Relaxed structures from a DFT study of these cases:
- an O vacancy with added 2 H near the interface of amorphous HfO2 on amorphous InGaZnO4
- an O vacancy near the interface of amorphous HfO2 on amorphous InGaZnO4

They can include metastable forms and reference structures, such as a clean host or a free molecule. Learned potentials proposed many of the starting structures, and made any amorphous part.

A periodic cell (Ga20H2Hf40In20O159Zn20, charge +4), relaxed in r2SCAN:
261
Lattice="11 0 0 0 11 0 0 0 26.3517" pbc="T T T"
O 7.956 1.031 0.039
O 6.149 8.394 0.08
In 1.784 9.328 0.269
O 4.476 5.693 0.448
O 5.255 0.067 0.469
Ga 0.935 4.346 0.723
O 3.519 8.284 0.668
In 9.574 2.176 0.915
O 10.423 5.592 0.853
Zn 5.297 2.004 0.986
O 0.276 7.962 1.14
O 7.712 9.79 1.53
Zn 7.058 7.544 1.602
O 7.265 5.476 1.663
In 1.952 1.065 1.945
In 9.767 9.541 1.893
In 4.902 9.591 1.864
O 0.802 10.312 1.873
O 0.825 2.863 1.998
O 1.91 5.397 1.98
Zn 7.326 0.586 2.129
O 3.734 2.187 2.197
Ga 9.075 5.536 2.238
In 3.704 6.622 2.183
O 8.851 7.474 2.34
O 6.661 2.429 2.374
Ga 0.742 6.803 2.521
O 9.293 3.694 2.625
O 9.26 0.926 2.723
Zn 6.21 4.241 2.739
O 5.423 7.758 2.772
Zn 3.022 3.812 2.889
O 3.274 10.496 2.851
O 2.082 7.859 3.163
O 4.607 4.926 3.476
O 5.941 10.854 3.478
Ga 1.699 9.651 3.603
Zn 4.353 0.996 3.71
O 10.535 5.949 3.651
Zn 8.216 2.521 3.841
In 0.166 3.857 3.802
O 10.387 9.292 3.958
O 1.257 0.634 4.106
O 7.742 5.931 4.54
In 10.221 0.385 4.62
O 2.071 4.015 4.582
In 9.162 7.605 4.552
In 5.861 7.08 4.702
O 3.768 6.821 5.035
Ga 6.874 10.336 4.961
O 7.293 8.588 5.062
O 10.215 2.654 5.188
O 6.946 3.147 5.189
O 8.261 0.527 5.423
O 3.834 1.776 5.395
O 2.194 9.504 5.462
In 3.73 4.775 5.56
Ga 7.347 4.769 5.917
In 2.108 0.663 6.052
Zn 5.509 2.146 6.125
Ga 3.077 8.048 6.159
O 5.705 5.545 6.354
O 6.034 0.073 6.467
O 9.898 7.584 6.538
O 10.996 10.692 6.505
Zn 0.446 8.796 6.739
Ga 10.669 3.112 6.922
O 4.754 8.523 6.881
Ga 7.766 1.015 7.192
O 0.1 4.848 7.325
O 1.824 7.468 7.366
O 1.079 1.955 7.489
O 8.364 4.931 7.46
O 3.328 4.409 7.604
Ga 9.782 6.138 7.617
Ga 4.857 10.2 7.588
Zn 5.621 6.96 7.707
O 9.233 2.226 7.784
O 3.18 10.94 7.83
O 6.435 2.244 7.851
Zn 1.785 5.623 7.949
In 10.532 0.474 8.358
O 8.428 10.826 8.519
O 7.197 7.205 8.79
Zn 2.279 2.337 8.963
In 7.797 3.518 8.97
O 0.675 9.669 8.954
Ga 4.282 4.628 9.226
O 4.512 6.524 9.249
In 7.477 9.129 9.239
O 5.711 10.438 9.202
O 10.224 6.749 9.395
Ga 2.405 10.244 9.391
Zn 5.527 1.454 9.568
O 3.931 2.877 9.855
O 0.784 3.293 9.929
O 6.105 4.507 10.039
O 2.338 5.545 9.964
H 0.075 2.631 10.132
Ga 10.899 8.421 10.07
O 3.571 9.028 10.117
O 10.365 1.146 10.321
O 2.247 0.79 10.387
O 7.263 1.996 10.383
Ga 3.131 7.217 10.512
O 9.001 4.066 10.616
O 9.251 9.176 10.586
In 6.213 6.585 10.686
Ga 9.467 5.819 10.815
In 8.53 0.474 10.896
Ga 1.296 4.58 11.101
O 1.345 7.891 11.117
Ga 4.934 9.933 11.142
O 6.445 8.764 11.176
O 5.059 0.772 11.443
Zn 0.783 0.641 11.638
Zn 6.392 3.193 11.72
O 8.08 6.542 11.72
In 3.56 2.116 11.92
O 4.332 6.514 11.857
O 10.839 5.272 12.001
In 9.436 3.282 12.526
O 2.288 3.879 12.505
In 8.44 8.529 12.463
O 0.256 10.025 12.51
O 4.178 9.505 12.823
O 8.126 10.739 12.783
O 4.923 3.671 12.9
Ga 3.68 5.141 12.935
Ga 1.057 8.428 12.908
O 10.651 1.684 13.017
O 7.614 2.482 13.115
O 2.355 1.125 13.33
O 2.074 6.558 13.398
O 10.382 7.619 13.357
Zn 5.498 8.611 13.743
Zn 10.059 10.77 13.775
Hf 0.204 5.918 14.037
Zn 3.111 10.48 14.044
O 7.251 8.146 14.059
O 10.49 4.01 14.271
Hf 7.268 0.966 14.502
Hf 1.054 2.173 14.52
O 1.882 8.821 14.611
O 4.176 5.484 14.732
O 7.385 4.784 15.112
Zn 7.724 6.683 15.075
O 5.483 2.068 15.219
Hf 3.016 7.16 15.241
O 8.754 10.782 15.245
Hf 5.548 4.067 15.283
O 0.426 0.244 15.421
O 9.638 6.137 15.496
O 4.753 8.143 15.486
O 6.004 10.657 15.647
O 8.311 2.242 15.73
O 2.442 3.017 15.664
O 1.346 6.008 15.79
O 3.05 10.819 15.966
Hf 9.236 4.055 16.143
H 9.9 6.907 16.072
O 10.931 2.51 16.233
Hf 9.728 0.941 16.581
Hf 1.368 9.776 16.593
Hf 4.64 0.879 16.702
O 7.594 7.601 16.859
Hf 6.038 8.971 16.92
O 2.466 7.931 17.113
O 10.655 8.041 17.068
O 5.506 4.32 17.258
Hf 1.686 3.281 17.514
O 10.916 4.52 17.458
Hf 0.867 6.528 17.738
O 8.332 4.655 17.795
O 10.179 10.486 17.909
O 6 1.477 18.047
O 3.45 2.147 18.11
O 5.219 7.496 18.099
O 4.793 10.139 18.172
O 9.299 2.026 18.299
Hf 6.741 6.003 18.267
Hf 9.007 8.6 18.261
O 7.429 9.9 18.276
O 2.019 10.283 18.34
O 2.182 5.04 18.574
O 0.931 1.993 18.85
Hf 3.55 8.515 19.024
Hf 5.208 3.164 19.149
Hf 9.921 3.854 19.275
O 8.098 7.087 19.3
O 10.654 5.995 19.383
O 1.687 7.61 19.541
Hf 6.372 0.26 19.712
Hf 9.915 0.608 19.669
Hf 2.571 0.799 19.709
O 5.815 5.171 19.758
O 10.05 8.66 19.985
O 6.832 2.439 20.201
O 4.574 1.245 20.294
O 8.626 4.736 20.439
Hf 1.507 5.675 20.506
O 3.073 9.891 20.537
O 8.268 10.994 20.607
O 0.593 0.103 20.67
O 4.257 7.563 20.656
O 9.723 2.28 20.824
O 4.118 3.779 20.775
O 0.48 4.019 20.756
Hf 9.338 6.622 20.966
Hf 0.759 9.059 21.108
O 2.312 1.94 21.411
O 6.069 9.942 21.377
Hf 4.733 5.669 21.638
Hf 7.62 3.501 21.75
O 0.283 6.954 21.773
O 8.002 7.813 21.864
Hf 0.45 2.263 21.957
O 2.64 5.902 22.084
Hf 4.184 2.301 22.334
O 6.595 5.174 22.278
Hf 4.242 9.184 22.251
Hf 7.965 9.758 22.346
O 10.195 9.517 22.518
O 2.156 8.666 22.555
O 4.108 0.184 22.812
O 9.036 5.581 22.815
O 6.227 2.39 22.854
O 5.171 7.368 23.06
O 4.243 4.25 23.218
O 8.763 2.896 23.309
O 0.661 0.815 23.471
Hf 7.314 6.714 23.549
Hf 1.611 6.975 23.536
O 0.498 3.417 23.554
O 8.592 0.092 23.919
O 7.318 8.774 24.059
O 3.322 2.077 24.282
Hf 9.751 4.414 24.397
Hf 10.445 10.416 24.388
O 4.021 9.231 24.476
O 6.183 0.299 24.567
Hf 7.333 2.013 24.618
O 0.161 6.014 24.607
O 3.036 6.319 24.737
Hf 4.186 0.208 24.862
O 5.956 5.834 24.868
O 0.697 8.612 24.888
Hf 1.278 2.028 25.047
Hf 4.072 4.341 25.198
O 8.565 6.324 25.213
Hf 4.665 7.418 25.335
O 5.638 3.038 25.709
O 8.306 3.6 25.669
Hf 7.335 10.018 25.783
O 10.847 0.762 25.926
O 10.813 3.309 25.937
Hf 10.222 7.269 25.879
O 9.355 9.229 25.875
O 2.332 3.675 26.02
O 2.45 0.381 26.119
Zn 6.955 4.882 26.222

A periodic cell (Ga20H2Hf40In20O159Zn20, charge +4), relaxed in HSE06:
261
Lattice="11 0 0 0 11 0 0 0 26.3517" pbc="T T T"
O 7.946 1.052 -0.001
O 6.162 8.419 0.055
In 1.776 9.348 0.272
O 4.457 5.755 0.448
O 5.221 0.101 0.455
Ga 0.953 4.371 0.716
O 3.516 8.328 0.668
In 9.521 2.23 0.893
O 10.44 5.627 0.869
Zn 5.29 2.036 1.015
O 0.265 8.011 1.128
O 7.72 9.819 1.495
Zn 7.069 7.606 1.623
O 7.264 5.507 1.728
O 1.92 5.452 1.948
In 4.88 9.642 1.852
In 9.771 9.621 1.888
O 0.812 10.346 1.86
In 1.946 1.099 1.956
O 0.901 2.934 2.02
Zn 7.342 0.62 2.097
O 3.729 2.207 2.212
Ga 9.083 5.569 2.244
In 3.706 6.662 2.204
O 6.712 2.471 2.333
O 8.873 7.522 2.333
Ga 0.731 6.828 2.488
O 9.321 0.901 2.622
O 9.306 3.711 2.62
O 5.418 7.824 2.758
O 3.256 10.521 2.844
Zn 3.002 3.835 2.897
Zn 6.236 4.256 2.872
O 2.059 7.892 3.14
O 5.917 10.911 3.419
O 4.567 4.973 3.465
O 10.528 5.979 3.631
Ga 1.676 9.683 3.579
Zn 4.304 1.007 3.733
In 0.174 3.908 3.787
Zn 8.223 2.545 3.871
O 10.391 9.366 3.947
O 1.255 0.718 4.085
In 9.173 7.678 4.529
In 10.24 0.447 4.595
O 2.06 4.109 4.594
O 7.709 6.068 4.575
In 5.875 7.233 4.708
Ga 6.884 10.45 4.891
O 3.792 6.952 4.989
O 7.328 8.718 4.995
O 6.834 3.338 5.061
O 8.228 0.746 5.24
O 10.198 2.737 5.162
O 3.812 1.8 5.415
O 2.162 9.584 5.419
In 3.697 4.935 5.527
Ga 7.294 4.884 5.919
In 2.074 0.722 6.058
Zn 5.508 2.236 6.087
Ga 3.095 8.179 6.115
O 6.053 0.186 6.383
O 5.659 5.656 6.367
O 9.953 7.613 6.474
O 0.029 10.849 6.504
Zn 0.418 8.912 6.741
O 4.79 8.647 6.793
Ga 10.635 3.179 6.894
Ga 7.804 1.086 7.093
O 1.867 7.605 7.33
O 0.107 4.887 7.372
O 8.366 4.985 7.418
O 1.037 2.065 7.513
Ga 4.914 10.31 7.545
O 3.266 4.534 7.587
Ga 9.778 6.2 7.584
Zn 5.674 7.139 7.671
O 6.518 2.33 7.775
O 9.246 2.28 7.775
O 3.194 10.946 7.768
Zn 1.746 5.816 7.967
O 8.54 10.736 8.093
In 10.48 0.537 8.433
Zn 2.282 2.882 8.651
O 7.276 7.41 8.677
O 0.631 9.668 8.867
In 7.843 3.564 8.953
O 5.802 10.559 9.129
Ga 4.387 4.717 9.153
O 4.62 6.607 9.234
In 7.609 9.331 9.214
O 10.328 6.762 9.324
Ga 2.384 10.221 9.27
Zn 5.563 1.563 9.52
O 3.984 2.908 9.576
O 2.426 5.766 9.908
O 6.163 4.603 9.966
Ga 10.934 8.416 10.039
O 3.643 9.107 10.027
O 1.978 0.572 10.397
O 10.128 1.075 10.434
O 7.229 2.156 10.428
O 9.267 4.06 10.431
O 1.327 3.204 10.487
In 6.369 6.672 10.515
Ga 3.265 7.352 10.507
O 9.304 9.127 10.549
Ga 9.643 5.804 10.773
O 1.413 8.029 11.13
O 6.47 8.841 11.061
Ga 4.959 10.032 11.087
O 4.874 0.873 11.292
Ga 1.721 4.829 11.28
In 3.146 2.012 11.454
In 10.588 2.913 11.545
O 8.195 6.535 11.547
In 8.383 0.93 11.582
Zn 0.601 0.193 11.661
Zn 6.567 3.326 11.881
O 0.082 5.491 11.907
O 4.538 6.788 11.919
O 3.152 4.077 12.171
In 8.289 8.522 12.295
O 0.021 9.724 12.691
O 4.316 9.589 12.802
Ga 4.259 5.276 12.947
O 7.945 10.509 12.945
O 10.397 1.376 12.991
Ga 1.068 8.236 12.979
O 7.473 2.098 13.141
O 2.251 1.067 13.165
O 5.787 4.317 13.289
O 2.042 6.579 13.421
O 0.653 3.61 13.452
Zn 5.43 8.293 13.564
O 10.422 7.414 13.71
O 7.227 7.851 13.891
Zn 3.114 10.46 13.944
Zn 9.844 10.609 13.893
Hf 0.342 5.466 14.073
Hf 0.983 1.909 14.511
Hf 7.018 0.876 14.62
H 10.306 7.797 14.59
O 1.846 8.794 14.671
O 4.027 5.385 14.842
O 9.574 5.348 15.027
Zn 7.959 6.578 15.015
O 5.223 2.037 15.279
Hf 2.965 7.118 15.271
Hf 5.446 4.051 15.398
O 4.735 8.046 15.404
O 8.523 10.711 15.381
O 0.231 0.123 15.504
O 10.359 2.52 15.675
O 5.76 10.591 15.682
O 7.138 4.99 15.826
O 1.337 5.855 15.825
O 2.183 2.746 15.857
O 2.867 10.848 15.854
O 7.843 2.142 16.024
Hf 8.966 3.92 16.298
Hf 9.565 0.905 16.559
Hf 1.231 9.682 16.625
Hf 4.386 0.77 16.695
O 7.639 7.627 16.783
Hf 6.004 8.901 16.868
O 10.698 8.058 17.042
O 2.419 7.85 17.134
H 6.808 1.768 17.446
O 5.282 4.201 17.423
O 10.912 4.276 17.478
Hf 1.766 3.273 17.69
Hf 0.801 6.465 17.706
O 10.144 10.451 17.898
O 6.042 1.449 17.967
O 5.208 7.446 18.045
O 8.342 4.537 18.059
O 4.736 10.105 18.134
O 3.46 2.056 18.201
Hf 6.718 5.901 18.162
Hf 8.965 8.554 18.212
O 9.3 1.984 18.289
O 7.369 9.848 18.284
O 2.033 10.236 18.306
O 2.197 5.094 18.596
O 0.904 1.895 18.825
Hf 3.53 8.456 19.004
Hf 5.191 3.154 19.235
O 8.082 7.009 19.223
Hf 9.941 3.79 19.326
O 10.644 5.931 19.354
Hf 9.967 0.558 19.646
O 1.644 7.612 19.554
Hf 2.588 0.698 19.736
Hf 6.394 0.165 19.775
O 5.882 5.121 19.77
O 10.009 8.601 19.966
O 6.858 2.381 20.177
O 4.62 1.198 20.274
Hf 1.493 5.692 20.516
O 3.126 9.841 20.514
O 8.729 4.684 20.591
O 4.242 7.504 20.628
O 8.296 10.955 20.587
O 0.625 0.02 20.65
O 0.569 3.966 20.719
O 9.785 2.208 20.826
O 4.105 3.778 20.807
Hf 9.296 6.619 20.947
Hf 0.723 8.986 21.094
O 2.331 1.888 21.384
O 6.083 9.919 21.365
Hf 7.548 3.493 21.747
Hf 4.727 5.673 21.66
O 0.257 6.923 21.763
O 7.949 7.794 21.83
Hf 0.479 2.248 21.956
O 2.625 5.894 22.095
O 6.584 5.173 22.305
Hf 4.229 9.163 22.258
Hf 8.013 9.732 22.344
Hf 4.161 2.282 22.365
O 2.147 8.641 22.527
O 10.179 9.477 22.508
O 4.119 0.158 22.804
O 6.18 2.37 22.843
O 9.035 5.683 22.886
O 5.161 7.367 23.048
O 4.227 4.244 23.239
O 8.676 2.955 23.32
O 0.666 0.813 23.459
O 0.444 3.406 23.549
Hf 7.312 6.725 23.561
Hf 1.602 6.972 23.55
O 8.601 0.062 23.898
O 7.339 8.769 24.043
O 3.283 2.033 24.255
Hf 9.732 4.431 24.4
Hf 10.449 10.421 24.385
O 4.003 9.228 24.465
O 6.177 0.308 24.562
Hf 7.255 2.065 24.649
O 0.153 6.021 24.625
O 3.036 6.34 24.732
Hf 4.174 0.199 24.867
O 5.947 5.847 24.884
O 0.704 8.619 24.884
Hf 1.262 2.031 25.05
Hf 4.081 4.393 25.215
O 8.543 6.334 25.275
Hf 4.659 7.442 25.367
O 5.604 3.034 25.693
O 8.297 3.62 25.698
Hf 7.352 10.035 25.756
O 10.83 0.778 25.896
Hf 10.216 7.29 25.889
O 9.364 9.245 25.856
O 10.81 3.329 25.957
O 2.333 3.691 25.989
O 2.431 0.389 26.114
Zn 7.021 4.989 26.257

A periodic cell (Ga20H2Hf40In20O159Zn20, charge +2), relaxed in HSE06:
261
Lattice="11 0 0 0 11 0 0 0 26.3517" pbc="T T T"
O 7.902 1.033 0.015
O 6.11 8.399 0.079
In 1.751 9.328 0.268
O 5.214 0.068 0.458
O 4.42 5.722 0.462
Ga 0.909 4.358 0.737
O 3.474 8.291 0.683
In 9.489 2.197 0.893
O 10.41 5.612 0.893
Zn 5.283 2.01 1.013
O 0.24 7.994 1.131
O 7.679 9.792 1.513
Zn 7.035 7.531 1.599
O 7.227 5.446 1.718
In 4.866 9.587 1.837
In 9.737 9.601 1.873
O 0.78 10.322 1.853
In 1.916 1.064 1.951
O 0.885 2.906 2.035
O 1.888 5.429 1.96
Zn 7.316 0.587 2.107
O 3.707 2.158 2.195
In 3.676 6.624 2.23
O 6.698 2.427 2.336
Ga 9.038 5.532 2.258
O 8.846 7.484 2.288
Ga 0.693 6.801 2.481
O 9.304 0.865 2.623
O 9.287 3.677 2.633
O 5.405 7.774 2.755
O 3.236 10.469 2.818
Zn 2.966 3.782 2.878
Zn 6.23 4.205 2.904
O 2.018 7.86 3.143
O 4.539 4.901 3.444
O 5.886 10.857 3.411
O 10.502 5.952 3.636
Ga 1.662 9.649 3.58
Zn 4.275 0.95 3.711
In 0.152 3.882 3.805
Zn 8.222 2.484 3.876
O 10.363 9.319 3.921
O 1.253 0.64 4.091
O 7.729 6.016 4.489
In 9.172 7.636 4.514
In 10.229 0.391 4.591
O 2.042 4.068 4.576
In 5.871 7.211 4.706
O 3.772 6.906 4.917
Ga 6.864 10.396 4.871
O 6.808 3.307 5.024
O 7.334 8.673 4.977
O 8.202 0.694 5.215
O 10.204 2.651 5.15
O 3.794 1.727 5.388
O 2.168 9.516 5.423
In 3.703 4.893 5.49
Ga 7.312 4.859 5.854
In 2.08 0.643 6.074
Zn 5.474 2.189 6.063
Ga 3.082 8.083 6.101
O 5.704 5.676 6.28
O 6.027 0.111 6.364
O 9.948 7.541 6.457
O 10.995 10.728 6.471
Zn 0.44 8.812 6.729
O 4.786 8.552 6.763
Ga 10.656 3.062 6.897
Ga 7.775 0.991 7.075
O 0.113 4.788 7.297
O 8.376 4.926 7.349
O 1.852 7.463 7.289
O 1.033 1.925 7.5
O 3.368 4.528 7.497
Ga 4.916 10.204 7.535
Ga 9.816 6.111 7.556
O 9.22 2.177 7.727
O 6.496 2.259 7.723
Zn 5.653 7.041 7.691
O 3.209 10.865 7.78
Zn 1.775 5.64 7.938
O 8.491 10.604 8.042
In 10.429 0.399 8.386
O 7.259 7.301 8.687
In 7.819 3.527 8.865
O 0.703 9.618 8.852
Zn 2.082 2.375 9.033
O 5.82 10.46 9.106
Ga 4.26 4.632 9.162
O 4.59 6.535 9.229
In 7.652 9.199 9.248
O 10.378 6.678 9.279
Ga 2.422 10.178 9.331
Zn 5.575 1.475 9.439
O 3.947 2.79 9.59
O 6.13 4.515 9.939
O 2.441 5.543 9.898
Ga 10.992 8.334 9.987
O 3.666 9.034 10.04
H 10.335 3.495 10.137
O 9.435 3.986 10.172
O 7.253 2.112 10.327
O 0.852 3.082 10.349
O 2.147 0.678 10.354
O 10.092 0.841 10.351
In 6.348 6.597 10.549
Ga 3.22 7.227 10.484
O 9.37 8.985 10.546
Ga 9.715 5.713 10.758
O 1.458 7.954 11.06
O 6.556 8.764 11.077
Ga 5.043 9.909 11.058
Ga 1.54 4.511 11.169
O 5.102 0.768 11.301
In 8.399 0.819 11.419
O 8.215 6.374 11.491
Zn 0.573 0.718 11.575
In 3.441 1.915 11.574
Zn 6.487 3.264 11.72
O 0.132 5.442 11.895
O 4.492 6.681 11.854
O 3.058 3.942 12.082
In 8.556 8.355 12.383
O 0.437 10.07 12.632
O 4.357 9.544 12.769
Ga 4.128 5.195 12.873
Ga 1.064 8.374 12.892
O 8.168 10.484 12.95
O 7.617 2.066 13.001
O 5.659 4.177 13.137
O 2.545 1.151 13.277
O 10.582 1.592 13.25
In 9.335 3.387 13.318
O 2.075 6.682 13.428
O 10.403 7.586 13.351
Zn 5.494 8.363 13.626
O 7.233 7.8 13.81
Zn 10.098 10.66 13.846
O 1.019 3.92 13.906
Zn 3.179 10.421 13.938
Hf 0.328 5.773 13.988
Hf 1.247 2.094 14.494
Hf 7.265 0.818 14.642
O 1.953 8.844 14.643
O 4.115 5.454 14.755
O 5.529 2.165 15.202
Zn 7.877 6.743 15.152
Hf 5.605 4.153 15.294
Hf 3.009 7.137 15.263
O 8.788 10.736 15.394
O 7.407 4.87 15.457
O 9.748 5.974 15.5
O 4.773 8.121 15.451
O 0.475 0.205 15.575
O 8.352 2.232 15.699
O 5.921 10.738 15.748
O 2.706 2.505 15.942
O 1.383 5.988 15.859
O 3.203 10.739 15.926
O 10.959 2.644 16.1
H 10.039 6.736 16.081
Hf 9.15 4.051 16.367
Hf 1.557 9.794 16.535
Hf 9.825 0.977 16.58
Hf 4.431 1.189 16.613
O 7.507 7.673 16.864
Hf 5.915 9.043 16.975
O 10.535 7.919 17.123
O 2.462 7.921 17.167
O 5.432 4.332 17.346
Hf 1.642 3.254 17.552
O 10.879 4.511 17.56
Hf 0.851 6.536 17.777
O 5.822 1.483 18.043
O 8.286 4.645 17.99
O 10.011 10.519 17.981
O 5.137 7.476 18.115
O 9.323 2.124 18.253
O 3.381 2.218 18.314
Hf 6.638 6.024 18.291
Hf 8.936 8.614 18.266
O 7.324 9.892 18.304
O 2.025 10.344 18.336
O 4.756 10.068 18.402
O 2.136 5.022 18.641
O 0.871 1.994 18.844
Hf 3.512 8.497 19.089
Hf 5.147 3.188 19.189
O 8.048 7.086 19.301
Hf 9.907 3.898 19.379
O 10.633 5.978 19.465
O 1.633 7.608 19.579
Hf 6.237 0.212 19.686
Hf 9.816 0.648 19.671
Hf 2.526 0.793 19.759
O 5.778 5.203 19.824
O 10.001 8.629 20.013
O 6.777 2.443 20.182
O 4.514 1.229 20.378
Hf 1.462 5.673 20.547
O 8.625 4.769 20.575
O 2.939 9.874 20.601
O 8.182 10.99 20.591
O 0.488 0.127 20.678
O 4.212 7.57 20.72
O 9.655 2.303 20.848
O 4.092 3.794 20.84
O 0.47 3.999 20.83
Hf 9.288 6.683 20.997
Hf 0.709 9.067 21.128
O 2.247 1.944 21.446
O 5.995 9.946 21.414
Hf 7.517 3.503 21.738
Hf 4.689 5.675 21.704
O 0.246 6.973 21.813
O 7.903 7.834 21.872
Hf 0.383 2.239 21.982
O 2.594 5.915 22.125
O 6.556 5.185 22.336
Hf 4.172 9.187 22.297
Hf 7.891 9.778 22.341
Hf 4.122 2.296 22.361
O 10.134 9.522 22.533
O 2.09 8.674 22.605
O 4.037 0.179 22.846
O 6.157 2.384 22.862
O 9.012 5.705 22.905
O 5.121 7.381 23.115
O 8.666 2.963 23.31
O 4.194 4.254 23.261
O 0.621 0.809 23.49
O 0.404 3.394 23.587
Hf 7.277 6.736 23.591
Hf 1.549 6.986 23.566
O 8.543 0.125 23.899
O 7.299 8.793 24.075
O 3.263 2.069 24.302
Hf 9.695 4.435 24.415
Hf 10.382 10.423 24.392
O 3.964 9.238 24.508
O 6.132 0.306 24.561
Hf 7.267 2.027 24.618
O 0.111 6.021 24.657
O 2.984 6.327 24.757
Hf 4.133 0.216 24.884
O 5.916 5.84 24.905
O 0.639 8.621 24.907
Hf 1.221 2.034 25.066
Hf 4.031 4.362 25.23
O 8.502 6.326 25.295
Hf 4.611 7.417 25.367
O 5.591 3.045 25.722
O 8.269 3.59 25.69
Hf 7.281 10.029 25.783
O 10.783 0.785 25.919
Hf 10.164 7.284 25.913
O 9.311 9.252 25.874
O 10.768 3.326 25.98
O 2.285 3.681 26.017
O 2.391 0.381 26.128
Zn 6.919 4.884 26.267
